Relaxed structures: I-42d AgAlSe2(101) on P-1 In4Sn3O12(001)

3 cells of AgAlSe2(101) on 3 of In4Sn3O12(001), with [010] along [100]; the film is strained by +3.4% and −0.3% in the plane and −1.7% along its normal. The learned potential PET-MAD placed the film on the substrate, for up to three pairs of terminations. DFT then relaxed up to 6 Å on each side of the interface, with the rest of the substrate held and the rest of the film rigid, and the same atoms of each slab alone.

The interface (Ag24Al24In48O144Se48Sn36), relaxed in r2SCAN+rVV10:
324
Lattice="6.1776 0 0 -3.0329 18.5506 0 0 0 57.6" pbc="T T F"
O 4.108 0.141 6.551
O 3.097 6.325 6.551
O 2.086 12.508 6.551
Sn 4.193 1.909 7.297
O 2.309 2.599 7.325
Sn 3.182 8.092 7.297
O 1.298 8.782 7.325
Sn 2.171 14.276 7.297
O 0.287 14.966 7.325
O 4.797 3.777 7.446
O 3.786 9.961 7.446
O 2.775 16.144 7.446
In 2.399 4.721 7.728
In 1.388 10.905 7.728
In 0.377 17.088 7.728
O 0.556 5.727 8.106
O -0.455 11.91 8.106
O -1.466 18.094 8.106
In 1.3 1.475 8.891
O 5.33 1.602 8.932
In 0.289 7.658 8.891
O 4.319 7.786 8.932
In -0.722 13.842 8.891
O 3.308 13.969 8.932
Sn -0.599 4.452 9.288
Sn -1.61 10.636 9.288
Sn -2.621 16.82 9.288
O 3.56 5.099 9.457
O 2.549 11.283 9.457
O 1.538 17.466 9.457
O 1.194 3.542 9.551
O 0.183 9.726 9.551
O -0.828 15.909 9.551
O 2.895 1.539 10.409
O 1.884 7.723 10.409
O 0.873 13.906 10.409
O 0.524 0.039 10.518
O -0.487 6.222 10.518
O -1.498 12.406 10.518
Sn 4.699 0.647 10.644
Sn 3.689 6.831 10.644
Sn 2.678 13.014 10.644
O 4.914 3.483 11.042
O 3.903 9.666 11.042
O 2.892 15.85 11.042
In 2.749 3.615 11.098
In 1.738 9.799 11.098
In 0.727 15.982 11.098
O 2.516 5.556 11.892
O 1.505 11.74 11.892
O 0.494 17.924 11.892
In 1.679 0.572 12.197
In 0.668 6.755 12.197
In -0.343 12.938 12.197
O 5.306 1.214 12.531
O 1.407 2.712 12.462
O 4.295 7.397 12.531
O 0.396 8.895 12.462
O 3.284 13.581 12.531
O -0.615 15.079 12.462
Sn -0.502 3.192 12.971
Sn -1.514 9.376 12.971
Sn -2.524 15.559 12.971
O -0.277 5.202 13.35
O -1.288 11.385 13.35
O -2.299 17.569 13.35
O 3.74 3.563 13.596
O 2.729 9.746 13.596
O 1.718 15.93 13.596
In 3.545 5.768 13.785
In 2.534 11.951 13.785
In 1.523 18.135 13.785
O 2.712 0.825 14.104
O 1.701 7.008 14.104
O 0.691 13.192 14.104
Sn 2.403 2.673 14.91
O 0.315 2.927 14.857
Sn 1.392 8.856 14.91
O -0.696 9.111 14.857
Sn 0.381 15.04 14.91
O -1.707 15.294 14.857
In 0.419 5.586 15.392
In -0.592 11.77 15.392
In -1.603 17.953 15.392
O 5.528 0.025 15.574
O 2.308 4.69 15.57
O 4.517 6.209 15.574
O 1.297 10.873 15.57
O 3.506 12.392 15.574
O 0.286 17.057 15.57
O 1.651 1.329 16.467
O 3.86 2.848 16.471
O 0.64 7.512 16.467
O 2.849 9.031 16.471
O -0.371 13.696 16.467
O 1.838 15.215 16.471
In 5.749 1.951 16.648
In 4.738 8.135 16.648
In 3.727 14.318 16.648
Sn 3.765 4.865 17.13
Sn 2.754 11.048 17.13
Sn 1.743 17.232 17.13
O -0.325 4.611 17.183
O -1.336 10.794 17.183
O -2.347 16.977 17.183
O 4.466 0.529 17.936
O 3.455 6.713 17.936
O 2.444 12.896 17.936
In 2.623 1.77 18.256
In 1.612 7.953 18.256
In 0.601 14.136 18.256
O 2.428 3.975 18.444
O 1.417 10.158 18.444
O 0.406 16.342 18.444
O 0.267 2.336 18.691
O -0.744 8.519 18.691
O -1.755 14.703 18.691
Sn 0.493 4.346 19.069
Sn -0.518 10.529 19.069
Sn -1.529 16.712 19.069
O 1.873 0.14 19.509
O 0.862 6.324 19.509
O -0.149 12.507 19.509
O 4.761 4.826 19.578
O 3.75 11.009 19.578
O 2.739 17.193 19.578
In 5.5 0.782 19.844
In 4.489 6.966 19.844
In 3.478 13.149 19.844
O 3.639 1.979 20.156
O 2.628 8.162 20.156
O 1.617 14.346 20.156
In 3.416 3.92 20.926
In 2.405 10.104 20.926
In 1.394 16.287 20.926
O 1.243 4.09 20.99
O 0.232 10.274 20.99
O -0.779 16.457 20.99
Sn 2.484 0.665 21.435
Sn 1.473 6.848 21.435
Sn 0.462 13.032 21.435
O 0.477 1.328 21.537
O -0.534 7.511 21.537
O -1.545 13.695 21.537
O 3.305 6 21.583
O 2.294 12.183 21.583
O 1.283 18.367 21.583
O 4.946 3.953 22.535
O 3.935 10.136 22.535
O 2.924 16.32 22.535
O 2.607 2.441 22.581
O 1.596 8.625 22.581
O 0.585 14.808 22.581
Sn 0.6 3.104 22.683
Sn -0.411 9.287 22.683
Sn -1.422 15.471 22.683
O 0.83 5.862 23.129
O -0.181 12.046 23.129
O -1.192 18.229 23.129
In 4.834 6.032 23.192
In 3.823 12.216 23.192
In 2.812 18.399 23.192
O 5.623 1.79 23.963
O 4.612 7.973 23.963
O 3.601 14.157 23.963
In 3.762 2.986 24.275
In 2.751 9.17 24.275
In 1.74 15.353 24.275
O 3.49 5.126 24.54
O 2.479 11.31 24.54
O 1.468 17.493 24.54
O 1.211 3.628 24.609
O 0.2 9.812 24.609
O -0.811 15.995 24.609
Sn 1.578 5.617 25.029
Sn -0.446 17.982 25.039
Sn 0.577 11.804 25.054
O 2.858 1.411 25.449
O 1.842 7.6 25.428
O 0.827 13.795 25.43
O -0.357 5.98 25.637
O -2.392 18.349 25.639
O -1.384 12.188 25.68
In 0.453 1.997 25.837
In -0.56 8.193 25.84
In -1.508 14.374 25.821
O 4.744 3.227 26.244
O 3.727 9.429 26.243
O 2.777 15.55 26.237
O 0.379 17.521 26.847
Sn 4.443 5.109 26.911
O 2.402 5.295 26.888
Sn 2.428 17.435 26.922
Sn 3.488 11.275 27.024
O 1.423 11.558 26.957
O 5.37 0.896 27.642
In 3.496 1.841 27.568
O 1.444 2.483 27.573
O 4.409 7.156 27.558
In 2.488 7.956 27.55
O 0.485 8.68 27.564
In 1.516 14.223 27.585
O -0.521 14.681 27.613
O 3.307 13.252 27.858
O -1.191 11.461 28.424
O -2.354 17.516 28.417
O -0.395 5.198 28.461
O 3.545 3.771 28.744
In 1.548 4.443 28.674
In 0.684 10.555 28.698
O 1.617 16.157 28.701
In -0.368 16.868 28.734
O 2.737 10.006 28.781
O 2.675 0.539 29.082
Sn 0.727 1.111 29.061
Sn -0.314 7.339 29.088
Sn -1.281 13.506 29.145
O 1.61 6.741 29.153
O 0.721 13.128 29.634
O 0.313 2.952 29.853
O -0.423 9.206 29.937
O -1.408 15.372 29.963
In 4.864 4.193 30.277
In 3.005 16.534 30.267
O 4.555 6.515 30.405
In 4.051 10.411 30.433
O 0.107 0.127 30.754
O -1.387 12.387 30.899
Al 0.317 12.87 31.405
Se 2.435 2.471 31.859
Al 3.951 6.855 32.003
Se 1.842 11.088 32.12
Se 2.123 14.988 32.076
Al 0.96 0.594 32.242
Se 1.616 6.997 32.561
Se 4.522 9.046 32.75
Se -0.75 17.199 32.655
Se 5.112 4.79 32.816
Al 0.739 9.163 33.129
Al -2.064 15.329 33.393
Al 3.98 2.772 33.555
Se -0.574 13.458 33.684
Se 5.614 1.089 34.026
Ag 3.648 11.789 34.265
Ag 1.074 17.479 34.541
Ag 1.256 5.474 34.64
Se -0.008 9.862 35.335
Se 2.946 15.768 35.438
Se 2.817 3.51 35.488
Ag 1.069 13.851 35.763
Ag 1.18 1.49 35.98
Ag 4.691 8.066 36.462
Se -0.315 5.723 36.798
Se 2.793 11.906 36.798
Se -0.278 18.09 36.798
Al 4.322 3.937 37.272
Al 1.252 10.12 37.272
Al -1.819 16.304 37.272
Se 5.607 2.016 37.903
Se 2.537 8.2 37.903
Se -0.533 14.383 37.903
Al 4.309 0.103 38.538
Al 1.239 6.287 38.538
Al -1.831 12.47 38.538
Se 2.767 4.494 39.014
Se -0.303 10.677 39.014
Se 2.804 16.86 39.014
Ag 1.234 2.468 39.814
Ag 4.341 8.651 39.814
Ag 1.271 14.835 39.814
Se 2.998 0.585 40.48
Se -0.072 6.768 40.48
Se 3.035 12.952 40.48
Ag 4.331 4.886 41.134
Ag 1.261 11.069 41.134
Ag -1.809 17.253 41.134
Se -0.323 2.854 41.945
Se 2.784 9.038 41.945
Se -0.286 15.222 41.945
Al 4.313 1.069 42.419
Al 1.243 7.252 42.419
Al -1.827 13.436 42.419
Se 2.529 5.331 43.049
Se -0.542 11.515 43.049
Se 2.566 17.698 43.049
Al 1.23 3.418 43.685
Al 4.338 9.602 43.685
Al 1.267 15.785 43.685
Se 2.759 1.625 44.16
Se -0.312 7.809 44.16
Se 2.796 13.992 44.16
Ag 4.332 5.783 44.961
Ag 1.262 11.967 44.961
Ag -1.808 18.15 44.961
Se -0.081 3.9 45.627
Se 3.026 10.083 45.627
Se -0.044 16.267 45.627
Ag 4.322 2.017 46.281
Ag 1.252 8.201 46.281
Ag -1.818 14.384 46.281
Se 5.851 0.001 47.079
Se 2.781 6.184 47.079
Se -0.289 12.368 47.079
Al 1.228 4.421 47.561
Al 4.335 10.604 47.561
Al 1.265 16.788 47.561
Se 2.488 2.47 48.184
Se -0.582 8.654 48.184
Se 2.525 14.837 48.184
Al 1.131 0.604 48.928
Al 4.238 6.787 48.928
Al 1.168 12.97 48.928
Se -0.452 4.867 49.237
Se 2.655 11.05 49.237
Se -0.415 17.234 49.237
Ag 4.66 2.431 49.612
Ag 1.589 8.615 49.612
Ag -1.481 14.798 49.612
Ag 1.452 5.878 50.459
Ag -1.618 12.061 50.459
Ag 1.49 18.245 50.459
Se 0.244 1.142 51.031
Se 3.352 7.326 51.031
Se 0.281 13.509 51.031
